Relaxed structures from a DFT study of these cases:
- an O vacancy with added N near the interface of amorphous Al2O3 on amorphous In3GaZn2O8
- an O vacancy near the interface of amorphous Al2O3 on amorphous In3GaZn2O8

They can include metastable forms and reference structures, such as a clean host or a free molecule. Learned potentials proposed many of the starting structures, and made any amorphous part.

A periodic cell (Al52Ga10In30NO157Zn20, charge -1), relaxed in r2SCAN:
270
Lattice="11 0 0 0 11 0 0 0 26.1985" pbc="T T T"
O 7.531 9.472 0.246
O 0.318 10.069 0.204
In 8.22 3.519 0.382
O 5.524 7.159 0.621
In 2.529 3.737 0.654
Zn 6.942 0.244 0.813
Zn 3.58 0.338 0.771
O 9.201 5.185 0.996
Ga 5.707 5.265 1.048
O 5.939 3.186 1.149
In 3.448 7.454 1.106
In 9.394 9.125 1.08
O 1.303 7.735 1.156
O 3.829 5.218 1.418
In 0.066 6.031 1.404
Zn 0.026 2.358 1.646
O 9.151 2.238 1.685
O 3.254 9.676 1.731
O 3.264 2.029 1.906
Zn 1.317 9.748 1.963
O 1.015 3.933 2.268
O 5.842 0.111 2.413
O 9.441 7.486 2.378
O 0.84 0.756 2.611
O 8.848 10.538 2.559
O 6.507 5.642 2.747
Zn 8.439 5.729 2.708
In 5.297 2.114 2.795
O 3.939 7.274 3.16
Zn 4.13 5.205 3.426
Ga 2.319 1.538 3.476
Zn 8.86 2.756 3.503
In 4.286 9.473 3.548
Ga 10.271 0.045 3.623
O 0.577 6.491 3.576
O 0.234 9.413 3.62
O 7.148 1.998 3.899
O 9.434 4.527 4.004
Ga 10.207 7.714 4.08
In 7.262 10.732 4.125
O 3.602 0.415 4.243
O 4.703 3.536 4.201
O 6.153 8.954 4.209
In 0.645 4.423 4.309
Zn 2.308 7.121 4.279
O 10.057 1.578 4.579
In 6.419 6.917 4.569
O 2.647 5.288 4.813
O 1.784 2.579 4.899
O 8.549 7.158 4.971
O 2.922 8.75 5.172
Zn 1.16 9.497 5.384
O 8.973 10.241 5.442
In 6.327 2.912 5.601
O 6.864 5.027 5.646
O 10.867 8.074 5.855
Zn 4.347 0.528 6.023
O 6.411 0.541 5.963
In 8.967 5.015 6.063
In 3.154 3.892 6.189
O 5.095 6.912 6.21
O 0.119 4.869 6.291
In 9.181 1.11 6.454
Zn 1.186 1.609 6.546
O 4.547 2.389 6.613
O 8.133 2.995 6.726
In 8.951 8.452 6.771
O 1.123 10.68 6.856
Zn 0.393 6.578 7.085
In 3.869 8.307 7.06
Zn 5.867 5.498 7.279
O 10.615 2.102 7.486
O 9.368 6.456 7.638
O 4.328 10.334 7.555
O 7.145 8.771 7.689
O 2.149 2.835 7.754
O 1.752 7.804 7.846
O 4.171 4.719 8.013
In 6.444 10.811 7.979
Ga 0.929 9.517 8.248
O 8.389 0.589 8.347
In 4.019 2.53 8.708
In 7.802 2.824 8.838
O 6.862 4.852 8.849
O 10.16 9.186 8.774
O 5.982 1.747 8.95
In 0.402 3.057 9.117
O 4.342 8.023 9.099
Zn 8.667 5.634 9.273
In 6.592 8.088 9.556
O 9.464 3.885 9.724
Zn 2.24 7.567 9.797
O 1.844 9.671 9.848
In 4.047 10.049 9.944
O 3.377 1.022 9.976
In 4.706 5.298 9.959
O 6.214 10.094 10.055
In 9.293 0.127 10.153
O 10.936 1.333 10.314
O 1.841 3.849 10.39
O 8.475 7.248 10.377
Ga 10.111 8.105 10.362
O 0.487 6.952 10.611
Zn 1.612 0.504 10.653
O 4.61 3.342 10.704
Zn 5.962 1.738 10.947
O 7.976 1.72 10.862
O 5.954 6.648 10.876
O 3.149 6.374 11.02
O 9.917 9.611 11.5
Ga 3 2.954 11.632
In 9.219 3.012 11.878
In 1.367 5.408 11.866
N 3.924 9.51 12.079
Zn 7.603 6.454 12.175
O 2.139 1.457 12.297
In 4.489 7.47 12.289
O 10.906 3.942 12.45
O 8.022 4.607 12.64
O 5.361 1.407 12.733
O 2.934 4.289 12.887
Zn 5.171 10.549 13.05
O 10.016 1.423 13.284
O 8.599 7.829 13.338
Ga 9.899 9.112 13.305
O 6.068 6.873 13.433
Ga 0.851 1.476 13.579
In 2.442 9.369 13.586
O 0.567 8.411 13.76
O 0.793 5.714 13.993
O 3.287 7.33 14.05
Zn 4.062 5.13 14.106
Ga 5.862 2.272 14.238
Al 10.96 4.216 14.18
O 5.709 4.088 14.311
Al 7.567 4.329 14.324
O 7.693 2.507 14.493
O 1.353 10.955 14.495
In 7.02 8.254 14.626
O 6.238 10.232 14.616
O 0.921 2.876 14.777
O 9.447 10.025 14.864
Al 0.725 7.113 14.966
O 9.474 4.486 15.123
In 9.138 1.138 15.206
O 7.355 5.711 15.535
O 3.005 9.326 15.696
O 5.214 1.555 15.867
O 10.159 7.278 15.865
Al 3.575 7.588 15.909
O 4.02 5.738 16.009
Al 9.031 5.935 16.101
O 5.548 7.645 16.087
Al 6.09 0.007 16.204
Al 1.77 10.501 16.194
O 1.856 6.828 16.267
Al 9.716 8.993 16.3
O 2.939 3.469 16.425
Al 1.236 2.622 16.54
Al 5.75 5.822 16.46
O 8.032 8.504 16.636
O 7.743 0.416 16.726
O 10.377 2.024 16.727
Al 2.371 5.144 16.727
O 2.021 1.082 16.876
O 0.269 9.703 16.93
Al 4.501 2.842 16.953
O 0.595 4.291 17.092
O 5.714 4.139 17.271
Al 9.782 3.552 17.424
O 5.457 9.863 17.402
Al 6.51 8.281 17.526
O 8.92 5.148 17.677
O 8.031 2.875 17.832
O 3.781 7.755 17.906
O 6.611 6.377 18.033
Al 7.244 4.437 18.158
Al 7.872 1.205 18.308
O 2.563 10.242 18.263
O 4.202 1.959 18.436
Al 4.057 9.401 18.367
O 2.51 5.29 18.489
Al 2.528 1.101 18.7
Al 0.804 9.61 18.665
O 1.41 2.539 18.813
Al 2.647 6.953 18.976
Al 1.068 4.352 19.094
O 6.458 0.6 19.195
O 10.187 3.468 19.225
O 1.275 7.999 19.195
O 9.285 0.864 19.338
O 6.786 8.555 19.274
O 10.101 9.084 19.266
Al 10.856 1.825 19.535
O 0.014 5.752 19.486
O 0.729 0.179 19.579
Al 7.175 6.821 19.727
O 7.462 4.72 19.918
Al 9.399 5.035 19.947
Al 10.62 7.441 19.929
Al 5.044 1.543 19.969
O 8.883 6.811 20.069
O 4.501 9.373 20.163
Al 6.346 10.015 20.306
Al 9.441 10.35 20.26
O 3.312 0.894 20.417
O 3.382 6.793 20.573
O 1.8 4.3 20.915
O 5.888 6.406 20.897
O 5.855 2.845 20.972
O 7.938 10.216 21.089
O 0.394 1.891 21.285
Al 6.096 4.646 21.324
Al 4.78 7.782 21.313
O 5.529 0.378 21.405
Al 0.908 0.18 21.463
Al 3.751 10.496 21.491
O 9.792 4.641 21.644
O 0.1 7.441 21.647
O 2.04 9.827 21.567
Al 2.896 5.495 21.651
O 10.367 10.396 21.747
O 6.125 8.795 21.998
Al 1.323 3.087 22.096
O 4.317 4.581 22.219
Al 6.453 1.698 22.3
Al 1.657 8.152 22.402
Al 0.061 5.755 22.532
O 3.578 8.273 22.602
O 8.118 2.28 22.686
Al 7.517 9.575 22.672
O 7.136 4.847 22.84
O 1.838 6.298 22.815
O 2.717 2.402 23.01
Al 8.767 4.071 22.969
O 0.596 4.037 23.344
O 3.938 10.908 23.307
O 0.964 0.412 23.449
Al 10.405 9.992 23.443
Al 4.09 3.399 23.518
O 8.933 8.893 23.491
O 6.996 0.082 23.589
O 5.537 2.386 23.692
O 9.786 5.882 23.795
Al 2.603 0.85 23.886
O 0.701 8.804 23.872
O 4.949 6.426 24.094
Al 6.498 5.755 24.24
Al 4.094 7.898 24.224
Al 8.472 1.47 24.256
Al 9.197 7.372 24.436
Al 5.369 10.791 24.358
O 9.778 0.312 24.576
O 9.289 3.347 24.596
O 5.335 9.089 24.829
O 7.499 7.106 24.853
Al 0.016 3.845 24.973
O 3.954 3.384 25.301
Al 0.482 0.607 25.36
O 2.767 8.042 25.353
O 2.303 0.62 25.564
Al 5.63 2.577 25.599
O 6.54 4.598 25.578
Al 0.974 8.407 25.632
O 7.406 1.778 25.655
O 5.139 0.758 25.831
O 10.217 7.768 25.81
Al 6.502 8.207 25.839
O 0.406 2.325 25.869
O 0.974 4.949 25.97

A periodic cell (Al52Ga10In30NO157Zn20, charge +1), relaxed in r2SCAN:
270
Lattice="11 0 0 0 11 0 0 0 26.1985" pbc="T T T"
O 0.326 10.072 0.208
O 7.535 9.476 0.255
In 8.223 3.512 0.411
O 5.523 7.162 0.607
In 2.555 3.727 0.661
Zn 6.926 0.243 0.797
Zn 3.592 0.333 0.772
O 9.25 5.168 0.978
Ga 5.724 5.276 1.034
In 3.453 7.453 1.096
O 1.308 7.738 1.15
In 9.397 9.11 1.082
O 5.978 3.186 1.152
O 3.856 5.205 1.428
In 0.107 6.02 1.413
Zn 0.04 2.379 1.645
O 9.165 2.227 1.711
O 3.277 9.669 1.737
O 3.308 2.013 1.938
Zn 1.339 9.725 1.957
O 1.045 3.941 2.267
O 5.863 0.115 2.429
O 9.479 7.478 2.395
O 0.87 0.766 2.594
O 8.886 10.506 2.591
O 6.561 5.626 2.718
Zn 8.496 5.709 2.689
In 5.347 2.12 2.802
O 3.952 7.257 3.152
Zn 4.136 5.178 3.423
Ga 2.36 1.494 3.493
Zn 8.879 2.723 3.534
Ga 10.335 0.058 3.576
O 0.607 6.489 3.601
In 4.306 9.436 3.559
O 0.286 9.421 3.655
O 7.176 1.95 3.96
O 9.48 4.498 3.993
Ga 10.25 7.724 4.098
In 7.288 10.692 4.135
O 4.728 3.516 4.237
O 6.191 8.915 4.171
O 3.565 0.326 4.312
In 0.681 4.412 4.31
Zn 2.343 7.1 4.292
In 6.471 6.882 4.508
O 10.081 1.53 4.612
O 2.671 5.261 4.82
O 1.803 2.549 4.906
O 8.593 7.128 4.992
O 2.984 8.684 5.237
Zn 1.233 9.48 5.402
O 8.935 10.187 5.52
In 6.333 2.843 5.649
O 6.922 4.962 5.607
O 10.905 8.081 5.895
O 6.386 0.433 6.012
In 9.007 5.006 6.032
Zn 4.346 0.392 6.092
In 3.2 3.824 6.15
O 5.193 6.891 6.169
O 0.147 4.827 6.31
In 9.188 1.061 6.466
Zn 1.212 1.583 6.543
O 4.535 2.274 6.62
O 8.161 2.957 6.758
In 8.941 8.415 6.786
O 1.304 10.657 6.891
Zn 0.442 6.562 7.062
In 3.942 8.177 7.106
Zn 5.943 5.473 7.215
O 10.653 1.937 7.563
O 9.438 6.441 7.644
O 4.36 10.181 7.689
O 2.162 2.819 7.788
O 4.231 4.672 7.915
O 1.829 7.778 7.907
O 7.252 8.687 7.926
In 6.495 10.702 8.024
Ga 1.034 9.516 8.27
O 8.393 0.57 8.374
In 4.048 2.507 8.699
In 7.81 2.784 8.842
O 10.259 9.226 8.81
O 6.861 4.899 8.868
O 6.001 1.711 8.963
In 0.424 3.032 9.104
O 4.568 7.693 9.143
Zn 8.704 5.585 9.195
O 9.481 3.846 9.723
In 4.763 5.417 9.805
In 6.588 8.028 9.836
Zn 2.163 7.561 9.857
O 1.945 9.645 9.921
In 4.108 9.98 9.982
In 9.345 0.11 10.13
O 3.479 0.986 10.054
O 6.21 10.059 10.125
Ga 10.091 8.104 10.315
O 10.968 1.336 10.42
O 8.483 7.164 10.391
O 1.81 3.817 10.459
O 4.619 3.435 10.612
O 0.42 6.926 10.626
Zn 1.692 0.592 10.664
O 7.982 1.683 10.887
Zn 5.972 1.834 10.944
O 3.074 6.334 10.963
O 5.988 6.36 11.301
O 9.808 9.552 11.495
Ga 3.098 3.027 11.625
In 1.289 5.388 11.837
In 9.273 2.943 11.853
Zn 7.851 6.308 12.084
N 4.138 9.5 12.241
O 2.235 1.549 12.352
O 10.868 3.979 12.485
In 4.328 6.563 12.611
O 5.235 8.53 12.615
O 5.268 1.704 12.743
O 8.026 4.525 12.651
O 3.172 4.488 12.834
Zn 5.039 10.899 13.099
O 10.051 1.454 13.327
O 8.332 7.829 13.287
Ga 9.806 9.036 13.273
Ga 0.89 1.472 13.585
In 2.45 9.303 13.579
O 0.503 8.371 13.679
O 0.854 5.675 14.019
O 3.153 7.329 14.088
Al 10.948 4.215 14.217
Ga 5.895 2.335 14.32
Al 7.626 4.322 14.349
O 5.678 4.167 14.381
O 7.702 2.523 14.546
In 6.831 8.55 14.482
O 1.371 10.927 14.459
Zn 3.691 4.348 14.614
O 6.208 10.52 14.609
O 0.986 2.9 14.762
O 9.368 10.003 14.787
Al 0.725 7.117 14.934
O 9.44 4.538 15.099
In 9.136 1.121 15.211
O 7.31 5.796 15.388
O 2.99 9.323 15.68
O 10.129 7.317 15.776
O 5.209 1.639 15.935
Al 3.519 7.592 15.924
O 5.513 7.662 15.882
O 3.957 5.768 16.039
Al 8.956 6.028 16.042
Al 1.777 10.514 16.19
Al 6.091 0.102 16.279
O 2.98 3.529 16.332
O 1.791 6.884 16.301
Al 9.675 9.014 16.254
Al 5.724 5.822 16.362
O 7.977 8.522 16.526
Al 1.186 2.628 16.555
O 10.36 2.083 16.689
O 7.772 0.433 16.751
O 2.026 1.117 16.843
Al 2.267 5.209 16.773
O 0.227 9.745 16.887
Al 4.504 2.881 17.038
O 0.596 4.332 17.016
O 5.71 4.177 17.248
O 5.43 9.851 17.332
Al 9.754 3.608 17.404
Al 6.484 8.284 17.451
O 8.87 5.195 17.591
O 8.02 2.907 17.82
O 6.572 6.434 17.933
O 3.798 7.76 17.876
Al 7.233 4.471 18.134
O 2.551 10.251 18.197
Al 7.867 1.245 18.331
Al 4.049 9.415 18.349
O 4.144 2.016 18.483
O 2.483 5.306 18.509
Al 0.782 9.636 18.634
Al 2.477 1.102 18.718
O 1.385 2.587 18.745
Al 2.649 6.982 18.977
O 6.413 0.625 19.139
O 10.176 3.516 19.195
Al 1.051 4.382 19.157
O 1.269 8.026 19.158
O 6.768 8.584 19.204
O 10.099 9.124 19.25
O 9.285 0.901 19.341
O 0.757 0.232 19.526
Al 10.841 1.864 19.527
O 10.987 5.784 19.458
Al 7.151 6.857 19.678
O 7.453 4.772 19.875
Al 10.61 7.475 19.914
Al 5.02 1.561 19.995
Al 9.377 5.08 19.96
O 8.862 6.854 20.03
O 4.483 9.387 20.131
Al 6.328 10.019 20.284
Al 9.428 10.377 20.256
O 3.28 0.894 20.422
O 3.365 6.813 20.572
O 5.869 6.421 20.847
O 1.782 4.321 20.922
O 5.869 2.86 20.966
O 7.92 10.243 21.058
O 0.408 1.925 21.253
Al 6.084 4.667 21.321
Al 4.773 7.791 21.304
O 5.52 0.391 21.377
Al 0.922 0.211 21.456
O 2.022 9.828 21.533
Al 3.738 10.488 21.494
O 9.79 4.665 21.631
O 0.094 7.457 21.628
Al 2.89 5.516 21.66
O 10.369 10.436 21.724
O 6.126 8.809 21.944
Al 1.316 3.105 22.116
O 4.314 4.596 22.205
Al 6.471 1.699 22.31
Al 1.648 8.177 22.392
Al 0.054 5.78 22.533
O 3.58 8.311 22.587
Al 7.505 9.597 22.65
O 8.131 2.312 22.687
O 7.133 4.879 22.823
O 1.83 6.326 22.814
O 2.72 2.44 23.017
Al 8.774 4.123 22.983
O 0.577 4.062 23.347
O 3.935 10.93 23.296
O 0.982 0.446 23.417
Al 10.397 10.015 23.423
O 6.972 0.099 23.549
Al 4.102 3.423 23.523
O 8.925 8.916 23.464
O 5.543 2.405 23.686
O 9.751 5.898 23.77
Al 2.612 0.881 23.885
O 0.697 8.833 23.858
O 4.944 6.441 24.062
Al 6.494 5.773 24.235
Al 4.091 7.915 24.214
Al 8.525 1.539 24.262
Al 5.366 10.806 24.348
Al 9.185 7.396 24.421
O 9.796 0.334 24.562
O 9.299 3.363 24.604
O 7.492 7.126 24.844
O 5.338 9.102 24.815
Al 0.029 3.852 24.989
O 3.972 3.391 25.307
O 2.764 8.051 25.342
Al 0.492 0.608 25.365
O 2.312 0.628 25.561
O 7.423 1.785 25.646
Al 5.65 2.586 25.591
O 6.547 4.607 25.569
Al 0.971 8.418 25.62
O 5.151 0.765 25.829
O 10.216 7.78 25.79
Al 6.499 8.224 25.835
O 0.411 2.327 25.873
O 1.008 4.949 25.971

A periodic cell (Al52Ga10In30NO157Zn20, charge +2, net moment 1 μB), relaxed in r2SCAN:
270
Lattice="11 0 0 0 11 0 0 0 26.1985" pbc="T T T"
O 0.33 10.068 0.218
O 7.536 9.471 0.26
In 8.254 3.506 0.403
In 2.561 3.749 0.647
O 5.554 7.159 0.655
Zn 6.92 0.236 0.788
Zn 3.598 0.335 0.767
O 9.225 5.17 1.034
Ga 5.739 5.266 1.059
In 3.475 7.447 1.106
In 9.401 9.117 1.067
O 5.987 3.194 1.17
O 1.325 7.737 1.172
O 3.862 5.214 1.441
In 0.08 6.046 1.397
Zn 0.066 2.415 1.617
O 9.2 2.224 1.718
O 3.282 9.674 1.74
O 3.318 2.031 1.92
Zn 1.346 9.709 1.954
O 1.065 3.953 2.281
O 5.868 0.098 2.441
O 9.441 7.5 2.408
O 0.883 0.785 2.574
O 8.873 10.518 2.576
Zn 8.463 5.727 2.727
In 5.345 2.116 2.799
O 6.527 5.62 2.787
O 3.948 7.265 3.183
Zn 4.126 5.179 3.43
Ga 10.348 0.089 3.5
Ga 2.365 1.532 3.462
Zn 8.898 2.719 3.53
O 0.574 6.504 3.613
O 0.259 9.434 3.642
In 4.289 9.457 3.559
O 7.184 1.968 3.943
O 9.462 4.491 4.025
Ga 10.206 7.738 4.1
In 7.28 10.673 4.101
O 4.713 3.514 4.24
O 3.59 0.382 4.282
In 0.665 4.438 4.303
Zn 2.313 7.123 4.276
O 6.128 8.934 4.298
O 10.076 1.482 4.637
In 6.41 6.879 4.564
O 2.657 5.287 4.846
O 1.796 2.565 4.89
O 8.546 7.094 5.003
O 2.921 8.735 5.22
Zn 1.162 9.5 5.397
O 8.857 10.104 5.526
In 6.346 2.878 5.627
O 6.873 4.966 5.721
O 10.86 8.07 5.895
Zn 4.386 0.495 6.026
O 6.456 0.531 6.009
In 8.984 5.003 6.047
In 3.178 3.847 6.164
O 5.121 6.849 6.237
O 0.139 4.8 6.329
In 9.076 0.98 6.413
Zn 1.145 1.6 6.464
O 4.548 2.351 6.64
O 8.206 2.954 6.767
In 8.899 8.371 6.812
O 1.037 10.701 6.879
Zn 0.42 6.547 7.05
In 3.898 8.229 7.067
Zn 5.852 5.447 7.322
O 10.557 2.125 7.418
O 4.342 10.267 7.562
O 2.101 2.77 7.74
O 9.397 6.407 7.656
O 1.795 7.771 7.848
O 7.172 8.697 7.905
In 6.481 10.733 7.988
O 4.173 4.663 8.098
Ga 0.933 9.472 8.233
O 8.412 0.552 8.365
In 4.01 2.515 8.712
O 10.186 9.146 8.801
O 5.976 1.689 8.93
In 7.795 2.751 8.861
O 6.835 4.828 8.941
In 0.416 3.075 9.123
Zn 8.678 5.571 9.238
O 4.413 7.966 9.177
O 9.467 3.819 9.71
Zn 2.293 7.476 9.772
In 6.579 8.097 9.81
O 1.881 9.613 9.832
In 4.03 10.044 9.78
O 3.365 1.005 10
O 10.972 1.235 10.115
In 4.866 5.178 10.056
O 6.148 10.144 10.124
In 9.302 0.05 10.161
Ga 10.169 8.042 10.337
O 1.884 3.768 10.393
O 8.516 7.182 10.386
Zn 1.597 0.429 10.635
O 0.54 6.886 10.595
O 4.652 3.226 10.749
Zn 5.955 1.563 10.918
O 7.977 1.633 10.872
O 3.215 6.302 11.026
O 6.032 6.523 11.191
O 9.878 9.519 11.505
Ga 3.02 2.815 11.615
In 1.405 5.329 11.845
In 9.169 2.949 11.91
Zn 7.905 6.375 12.112
N 3.764 9.702 12.077
O 2.088 1.345 12.293
In 4.465 7.335 12.347
O 10.843 3.961 12.396
O 7.909 4.537 12.565
O 5.295 1.243 12.717
O 6.029 8.643 12.806
O 2.916 4.16 12.863
Zn 5.38 10.397 13.013
O 9.999 1.369 13.255
Ga 9.878 9.02 13.294
O 8.587 7.669 13.411
Ga 0.816 1.458 13.589
O 0.567 8.4 13.72
In 2.381 9.485 13.686
O 0.841 5.699 13.963
O 3.336 7.529 13.995
Al 10.93 4.235 14.127
Ga 5.887 2.101 14.233
O 5.664 3.933 14.229
Al 7.515 4.257 14.27
O 7.704 2.44 14.416
Zn 3.807 4.462 14.446
In 7.116 8.52 14.648
O 1.271 10.991 14.6
O 0.913 2.904 14.715
O 6.357 10.507 14.688
O 9.364 9.939 14.829
O 9.392 4.538 14.944
Al 0.694 7.104 14.931
In 9.124 1.091 15.209
O 7.248 5.757 15.329
O 3.025 9.402 15.714
O 10.141 7.279 15.819
O 5.223 1.605 15.932
O 4.017 5.807 15.918
Al 8.944 5.964 15.945
Al 3.597 7.658 15.889
O 5.582 7.716 15.949
O 1.87 6.902 16.195
Al 6.12 0.103 16.332
O 2.991 3.56 16.265
Al 9.735 8.985 16.331
Al 1.797 10.556 16.303
Al 5.743 5.885 16.4
Al 1.189 2.666 16.485
O 8.04 8.515 16.647
O 10.356 2.092 16.662
Al 2.317 5.217 16.708
O 7.807 0.427 16.793
O 2.036 1.184 16.886
O 0.256 9.742 16.946
Al 4.51 2.899 16.974
O 0.611 4.338 17.007
O 5.719 4.205 17.205
Al 9.751 3.581 17.435
O 5.454 9.87 17.395
O 8.856 5.159 17.503
Al 6.499 8.302 17.517
O 8.012 2.896 17.845
O 3.806 7.783 17.864
O 6.593 6.438 17.965
Al 7.237 4.471 18.124
O 2.556 10.287 18.203
Al 7.891 1.242 18.366
Al 4.051 9.435 18.371
O 4.177 2.068 18.464
O 2.509 5.332 18.453
Al 2.508 1.17 18.731
Al 0.8 9.649 18.693
O 1.395 2.612 18.821
Al 2.676 6.988 18.972
Al 1.087 4.401 19.131
O 6.432 0.629 19.163
O 10.166 3.518 19.208
O 1.297 8.03 19.172
O 6.783 8.579 19.262
O 10.118 9.124 19.284
O 9.306 0.908 19.377
O 0.004 5.782 19.453
O 0.769 0.241 19.574
Al 10.86 1.88 19.573
Al 7.179 6.844 19.707
O 7.472 4.784 19.871
Al 10.631 7.469 19.927
Al 5.046 1.588 19.98
Al 9.401 5.072 19.989
O 8.891 6.845 20.047
O 4.49 9.401 20.15
Al 6.341 10.032 20.313
Al 9.444 10.38 20.283
O 3.323 0.92 20.407
O 3.398 6.813 20.562
O 1.812 4.345 20.918
O 5.897 6.432 20.882
O 5.886 2.879 20.97
O 7.936 10.248 21.086
O 0.41 1.933 21.301
Al 6.099 4.678 21.335
Al 4.79 7.805 21.311
O 5.537 0.412 21.396
Al 0.921 0.217 21.494
Al 3.76 10.525 21.496
O 0.119 7.455 21.639
O 2.049 9.853 21.559
O 9.81 4.66 21.655
Al 2.914 5.533 21.668
O 10.379 10.427 21.756
O 6.126 8.832 21.978
Al 1.351 3.122 22.109
O 4.333 4.609 22.223
Al 6.475 1.722 22.307
Al 1.669 8.182 22.406
Al 0.082 5.78 22.551
O 3.59 8.289 22.6
O 8.141 2.302 22.697
Al 7.522 9.594 22.672
O 7.152 4.873 22.838
O 1.855 6.333 22.827
O 2.742 2.433 23.016
Al 8.785 4.097 22.99
O 3.953 10.931 23.308
O 0.989 0.442 23.448
O 0.621 4.073 23.351
Al 10.406 10 23.448
Al 4.115 3.427 23.528
O 8.938 8.902 23.49
O 7.005 0.098 23.588
O 5.561 2.413 23.698
O 9.792 5.891 23.799
Al 2.626 0.88 23.895
O 0.71 8.825 23.876
O 4.962 6.435 24.119
Al 4.101 7.907 24.225
Al 8.497 1.484 24.261
Al 6.513 5.761 24.252
Al 9.204 7.38 24.439
Al 5.382 10.8 24.36
O 9.799 0.318 24.585
O 9.313 3.361 24.612
O 5.344 9.098 24.836
O 7.513 7.11 24.867
Al 0.04 3.859 24.974
O 3.983 3.397 25.314
Al 0.502 0.61 25.363
O 2.779 8.045 25.363
O 2.321 0.621 25.571
Al 5.665 2.599 25.6
O 6.563 4.595 25.587
Al 0.991 8.411 25.632
O 7.434 1.784 25.667
O 5.165 0.769 25.84
O 10.237 7.757 25.818
Al 6.508 8.208 25.844
O 0.438 2.336 25.863
O 0.994 4.957 25.984
